Relaxed structures from a DFT study of monolayer PtSe2 on a polar monolayer of CuInP2Se6; √3×√3 on 1×1 cells, rotated by 30°, the polar layer strained to fit

They can include metastable forms, forms that only their symmetry keeps from distorting, and reference structures, such as a clean host or a free molecule. Many lattices were held, and may come from another functional.

A free-standing sheet (1 Pt and 2 Se atoms), relaxed in r2SCAN+rVV10 with the lattice free:
3
Lattice="3.1932 -1.8436 0 3.1932 1.8436 0 0 0 17" pbc="T T F"
Se 0 0 7.173
Pt 2.129 0 8.5
Se 4.258 0 9.827

A free-standing sheet (1 Cu, 1 In, 2 P and 6 Se atoms), relaxed in r2SCAN+rVV10:
10
Lattice="5.5307 -3.1932 0 5.5307 3.1932 0 0 0 18" pbc="T T F"
Se 5.394 -1.099 7.246
Se 1.882 -0.929 7.246
Se 3.785 2.028 7.246
P 0 0 7.825
In 7.374 0 8.73
P 0 0 10.075
Cu 3.687 0 10.303
Se 7.267 -1.999 10.755
Se 9.159 0.906 10.755
Se 5.697 1.093 10.755

A free-standing sheet (1 Pt and 2 Se atoms), relaxed in rev-vdW-DF2 with the lattice free:
3
Lattice="3.2153 -1.8564 0 3.2153 1.8564 0 0 0 17" pbc="T T F"
Se 0 0 7.17
Pt 2.144 0 8.5
Se 4.287 0 9.83

A free-standing sheet (1 Cu, 1 In, 2 P and 6 Se atoms), relaxed in rev-vdW-DF2:
10
Lattice="5.5691 -3.2153 0 5.5691 3.2153 0 0 0 18" pbc="T T F"
Se 5.389 -1.093 7.234
Se 1.928 -0.906 7.234
Se 3.821 1.998 7.234
P 0 0 7.811
In 7.426 0 8.696
P 0 0 10.082
Cu 3.713 0 10.331
Se 7.321 -1.989 10.766
Se 9.2 0.905 10.766
Se 5.755 1.085 10.766

A free-standing sheet (1 Cu, 1 In, 2 P, 3 Pt and 12 Se atoms), loosely relaxed in rev-vdW-DF2:
19
Lattice="5.5691 -3.2153 0 5.5691 3.2153 0 0 0 24" pbc="T T F"
Se 5.683 -1.226 7.06
Se 9.359 -0.896 7.06
Se 7.235 2.122 7.06
P 7.426 0 7.633
In 3.713 0 8.505
P 7.426 0 9.91
Cu 0 0 10.23
Se 3.6 -1.975 10.599
Se 5.48 0.89 10.599
Se 2.058 1.085 10.599
Se 3.719 -2.145 14.267
Se 1.852 1.067 14.267
Se 5.567 1.078 14.267
Pt 0 0 15.605
Pt 3.713 0 15.598
Pt 7.426 0 15.593
Se 5.571 -1.067 16.929
Se 9.276 -1.073 16.929
Se 7.429 2.139 16.929

A free-standing sheet (1 Cu, 1 In, 2 P, 3 Pt and 12 Se atoms), loosely relaxed in rev-vdW-DF2:
19
Lattice="5.5691 -3.2153 0 5.5691 3.2153 0 0 0 24" pbc="T T F"
Se 5.682 -1.222 7.346
Se 9.355 -0.899 7.346
Se 7.239 2.121 7.346
P 7.426 0 7.922
In 3.713 0 8.797
P 7.426 0 10.201
Cu 0 0 10.463
Se 3.612 -1.982 10.881
Se 5.479 0.904 10.881
Se 2.046 1.078 10.881
Se 5.57 -1.078 13.986
Se 9.286 -1.068 13.986
Se 7.42 2.146 13.986
Pt 3.713 -2.143 15.316
Pt 1.857 1.071 15.316
Pt 5.569 1.072 15.316
Se 0 0 16.646
Se 7.426 0 16.65
Se 3.713 0 16.65

A free-standing sheet (1 Cu, 1 In, 2 P, 3 Pt and 12 Se atoms), loosely relaxed in rev-vdW-DF2:
19
Lattice="5.5691 -3.2153 0 5.5691 3.2153 0 0 0 24" pbc="T T F"
Se 5.692 -1.231 7.381
Se 9.359 -0.886 7.381
Se 7.226 2.117 7.381
P 7.426 0 7.964
In 3.713 0 8.787
P 7.426 0 10.24
Se 3.577 -1.938 10.929
Se 5.459 0.851 10.929
Se 2.103 1.087 10.929
Cu 0 0 11.044
Se 0 0 13.874
Se 3.713 0 13.9
Se 7.426 0 13.895
Pt 1.858 -1.074 15.213
Pt 5.57 -1.069 15.213
Pt 3.71 2.143 15.213
Se 3.71 -2.14 16.55
Se 1.861 1.073 16.55
Se 5.568 1.068 16.55

A free-standing sheet (1 Cu, 1 In, 2 P, 3 Pt and 12 Se atoms), loosely relaxed in rev-vdW-DF2:
19
Lattice="5.5691 -3.2153 0 5.5691 3.2153 0 0 0 24" pbc="T T F"
Se 5.688 -1.228 7.338
Se 9.358 -0.89 7.338
Se 7.23 2.119 7.338
P 7.426 0 7.92
In 3.713 0 8.756
P 7.426 0 10.194
Cu 0 0 10.817
Se 3.583 -1.95 10.883
Se 5.466 0.862 10.883
Se 2.089 1.087 10.883
Se 0 0 13.947
Se 3.713 0 13.961
Se 7.426 0 13.958
Pt 3.712 -2.143 15.285
Pt 1.857 1.072 15.285
Pt 5.569 1.071 15.285
Se 1.859 -1.073 16.617
Se 5.569 -1.069 16.617
Se 3.711 2.142 16.617

A free-standing sheet (1 Cu, 1 In, 2 P, 3 Pt and 12 Se atoms), loosely relaxed in rev-vdW-DF2:
19
Lattice="5.5691 -3.2153 0 5.5691 3.2153 0 0 0 24" pbc="T T F"
Se 5.683 -1.226 7.056
Se 9.359 -0.896 7.056
Se 7.235 2.122 7.056
P 7.426 0 7.63
In 3.713 0 8.501
P 7.426 0 9.907
Cu 0 0 10.226
Se 3.6 -1.974 10.595
Se 5.479 0.889 10.595
Se 2.059 1.085 10.595
Se 7.424 -2.144 14.271
Se 5.57 1.074 14.271
Se 9.283 1.07 14.271
Pt 1.857 -1.072 15.603
Pt 5.569 -1.072 15.603
Pt 3.713 2.143 15.603
Se 0 0 16.932
Se 3.713 0 16.934
Se 7.426 0 16.934

A free-standing sheet (1 Cu, 1 In, 2 P, 3 Pt and 12 Se atoms), relaxed in r2SCAN+rVV10:
19
Lattice="5.5308 -3.1932 0 5.5308 3.1932 0 0 0 24" pbc="T T F"
Se 5.634 -1.172 7.337
Se 9.259 -0.921 7.337
Se 7.23 2.093 7.337
P 7.374 0 7.917
In 3.687 0 8.804
P 7.374 0 10.172
Cu 0 0 10.449
Se 3.58 -1.99 10.848
Se 5.464 0.902 10.848
Se 2.018 1.088 10.848
Se 5.531 -1.078 14.005
Se 9.229 -1.057 14.005
Se 7.362 2.135 14.005
Pt 0 0 15.341
Pt 3.687 0 15.32
Pt 7.374 0 15.321
Se 3.679 -2.123 16.657
Se 1.853 1.069 16.657
Se 5.53 1.054 16.657

A free-standing sheet (1 Cu, 1 In, 2 P, 3 Pt and 12 Se atoms), loosely relaxed in rev-vdW-DF2:
19
Lattice="5.5691 -3.2153 0 5.5691 3.2153 0 0 0 24" pbc="T T F"
Se 3.898 -2.131 7.029
Se 1.775 0.905 7.029
Se 5.466 1.226 7.029
Cu 7.426 0 7.468
P 3.713 0 7.711
In 0 0 9.099
P 3.713 0 9.985
Se 9.104 -1.093 10.568
Se 5.64 -0.907 10.568
Se 7.533 2 10.568
Se 5.57 -1.072 14.307
Se 9.281 -1.071 14.307
Se 7.425 2.143 14.307
Pt 3.713 -2.143 15.639
Pt 1.857 1.072 15.639
Pt 5.569 1.072 15.639
Se 0 0 16.969
Se 3.713 0 16.97
Se 7.426 0 16.969

A free-standing sheet (1 Cu, 1 In, 2 P, 3 Pt and 12 Se atoms), loosely relaxed in rev-vdW-DF2:
19
Lattice="5.5691 -3.2153 0 5.5691 3.2153 0 0 0 24" pbc="T T F"
Se 3.897 -2.13 7.314
Se 1.776 0.905 7.314
Se 5.465 1.225 7.314
Cu 7.426 0 7.756
P 3.713 0 7.995
In 0 0 9.385
P 3.713 0 10.27
Se 9.101 -1.091 10.857
Se 5.643 -0.905 10.857
Se 7.533 1.996 10.857
Se 0 0 14.012
Se 3.713 0 14.026
Se 7.426 0 14.021
Pt 1.855 -1.071 15.349
Pt 5.569 -1.073 15.349
Pt 3.714 2.144 15.349
Se 3.714 -2.142 16.682
Se 1.857 1.07 16.682
Se 5.568 1.072 16.682

A free-standing sheet (1 Cu, 1 In, 2 P, 3 Pt and 12 Se atoms), loosely relaxed in rev-vdW-DF2:
19
Lattice="5.5691 -3.2153 0 5.5691 3.2153 0 0 0 24" pbc="T T F"
Se 3.898 -2.131 7.03
Se 1.775 0.905 7.03
Se 5.466 1.226 7.03
Cu 7.426 0 7.469
P 3.713 0 7.712
In 0 0 9.099
P 3.713 0 9.985
Se 9.104 -1.093 10.569
Se 5.64 -0.907 10.569
Se 7.533 2 10.569
Se 5.572 -1.072 14.306
Se 9.281 -1.07 14.306
Se 7.424 2.142 14.306
Pt 0 0 15.638
Pt 3.713 0 15.635
Pt 7.426 0 15.641
Se 3.714 -2.142 16.969
Se 1.857 1.07 16.969
Se 5.567 1.072 16.969

A free-standing sheet (1 Cu, 1 In, 2 P, 3 Pt and 12 Se atoms), loosely relaxed in rev-vdW-DF2:
19
Lattice="5.5691 -3.2153 0 5.5691 3.2153 0 0 0 24" pbc="T T F"
Se 3.898 -2.13 7.356
Se 1.775 0.905 7.356
Se 5.465 1.226 7.356
Cu 7.426 0 7.797
P 3.713 0 8.035
In 0 0 9.431
P 3.713 0 10.311
Se 9.095 -1.09 10.896
Se 5.647 -0.901 10.896
Se 7.534 1.991 10.896
Se 0 0 13.968
Se 3.713 0 13.984
Se 7.426 0 13.977
Pt 3.714 -2.144 15.3
Pt 1.855 1.07 15.3
Pt 5.569 1.073 15.3
Se 1.857 -1.07 16.636
Se 5.568 -1.072 16.636
Se 3.714 2.142 16.636

A free-standing sheet (1 Cu, 1 In, 2 P, 3 Pt and 12 Se atoms), loosely relaxed in rev-vdW-DF2:
19
Lattice="5.5691 -3.2153 0 5.5691 3.2153 0 0 0 24" pbc="T T F"
Se 3.897 -2.13 7.357
Se 1.776 0.905 7.357
Se 5.465 1.225 7.357
Cu 7.426 0 7.8
P 3.713 0 8.037
In 0 0 9.43
P 3.713 0 10.317
Se 9.099 -1.087 10.899
Se 5.648 -0.906 10.899
Se 7.53 1.992 10.899
Se 7.422 -2.142 13.972
Se 5.572 1.074 13.972
Se 9.282 1.068 13.972
Pt 5.57 -1.071 15.303
Pt 9.281 -1.072 15.303
Pt 7.426 2.142 15.303
Se 0 0 16.635
Se 3.713 0 16.637
Se 7.426 0 16.634

A free-standing sheet (1 Cu, 1 In, 2 P, 3 Pt and 12 Se atoms), relaxed in r2SCAN+rVV10:
19
Lattice="5.5308 -3.1932 0 5.5308 3.1932 0 0 0 24" pbc="T T F"
Se 3.851 -2.1 7.341
Se 1.787 0.909 7.341
Se 5.424 1.192 7.341
Cu 7.374 0 7.814
P 3.687 0 8.019
In 0 0 9.367
P 3.687 0 10.275
Se 9.074 -1.094 10.853
Se 5.577 -0.925 10.853
Se 7.472 2.019 10.853
Se 7.369 -2.125 14.004
Se 5.537 1.067 14.004
Se 9.217 1.058 14.004
Pt 0 0 15.327
Pt 3.687 0 15.318
Pt 7.374 0 15.33
Se 1.847 -1.061 16.655
Se 5.526 -1.063 16.655
Se 3.689 2.124 16.655

A free-standing sheet (1 Cu, 1 In, 2 P, 3 Pt and 12 Se atoms), relaxed in rev-vdW-DF2:
19
Lattice="5.5691 -3.2153 0 5.5691 3.2153 0 0 0 24" pbc="T T F"
Se 5.683 -1.224 7.391
Se 9.357 -0.897 7.391
Se 7.237 2.121 7.391
P 7.426 0 7.968
In 3.713 0 8.839
P 7.426 0 10.246
Cu 0 0 10.508
Se 3.614 -1.983 10.927
Se 5.479 0.906 10.927
Se 2.045 1.077 10.927
Se 5.571 -1.088 13.939
Se 9.295 -1.062 13.939
Se 7.41 2.15 13.939
Pt 0 0 15.282
Pt 3.713 0 15.253
Pt 7.426 0 15.256
Se 3.702 -2.136 16.599
Se 1.868 1.077 16.599
Se 5.568 1.059 16.599

A free-standing sheet (1 Cu, 1 In, 2 P, 3 Pt and 12 Se atoms), relaxed in rev-vdW-DF2:
19
Lattice="5.5691 -3.2153 0 5.5691 3.2153 0 0 0 24" pbc="T T F"
Se 3.896 -2.13 7.414
Se 1.777 0.906 7.414
Se 5.465 1.224 7.414
Cu 7.426 0 7.864
P 3.713 0 8.093
In 0 0 9.487
P 3.713 0 10.373
Se 9.094 -1.085 10.956
Se 5.652 -0.903 10.956
Se 7.531 1.988 10.956
Se 7.418 -2.14 13.912
Se 5.576 1.076 13.912
Se 9.283 1.064 13.912
Pt 0 0 15.239
Pt 3.713 0 15.226
Pt 7.426 0 15.239
Se 1.862 -1.068 16.571
Se 5.563 -1.069 16.571
Se 3.713 2.137 16.571

A free-standing sheet (1 Pt and 2 Se atoms), relaxed in optB86b-vdW with the lattice free:
3
Lattice="3.2127 -1.8549 0 3.2127 1.8549 0 0 0 17" pbc="T T F"
Se 0 0 7.169
Pt 2.142 0 8.5
Se 4.284 0 9.831

A free-standing sheet (1 Cu, 1 In, 2 P and 6 Se atoms), relaxed in optB86b-vdW:
10
Lattice="5.5646 -3.2127 0 5.5646 3.2127 0 0 0 18" pbc="T T F"
Se 5.385 -1.09 7.238
Se 1.928 -0.906 7.238
Se 3.816 1.996 7.238
P 0 0 7.812
In 7.419 0 8.701
P 0 0 10.08
Cu 3.71 0 10.299
Se 7.319 -1.99 10.763
Se 9.193 0.908 10.763
Se 5.746 1.082 10.763

A free-standing sheet (1 Cu, 1 In, 2 P, 3 Pt and 12 Se atoms), relaxed in optB86b-vdW:
19
Lattice="5.5646 -3.2127 0 5.5646 3.2127 0 0 0 24" pbc="T T F"
Se 5.676 -1.224 7.395
Se 9.351 -0.897 7.395
Se 7.231 2.122 7.395
P 7.419 0 7.969
In 3.71 0 8.845
P 7.419 0 10.245
Cu 0 0 10.478
Se 3.614 -1.983 10.924
Se 5.475 0.909 10.924
Se 2.04 1.075 10.924
Se 5.566 -1.087 13.933
Se 9.288 -1.061 13.933
Se 7.404 2.148 13.933
Pt 3.71 0 15.249
Pt 0 0 15.278
Pt 7.419 0 15.251
Se 3.7 -2.134 16.595
Se 1.866 1.076 16.595
Se 5.563 1.059 16.595

A free-standing sheet (1 Cu, 1 In, 2 P, 3 Pt and 12 Se atoms), relaxed in optB86b-vdW:
19
Lattice="5.5646 -3.2127 0 5.5646 3.2127 0 0 0 24" pbc="T T F"
Se 3.889 -2.129 7.412
Se 1.776 0.91 7.412
Se 5.464 1.22 7.412
Cu 7.419 0 7.896
P 3.71 0 8.091
In 0 0 9.476
P 3.71 0 10.369
Se 9.088 -1.082 10.947
Se 5.649 -0.904 10.947
Se 7.522 1.985 10.947
Se 7.412 -2.139 13.912
Se 5.571 1.075 13.912
Se 9.275 1.063 13.912
Pt 0 0 15.24
Pt 3.71 0 15.228
Pt 7.419 0 15.24
Se 1.86 -1.067 16.573
Se 5.559 -1.068 16.573
Se 3.71 2.136 16.573
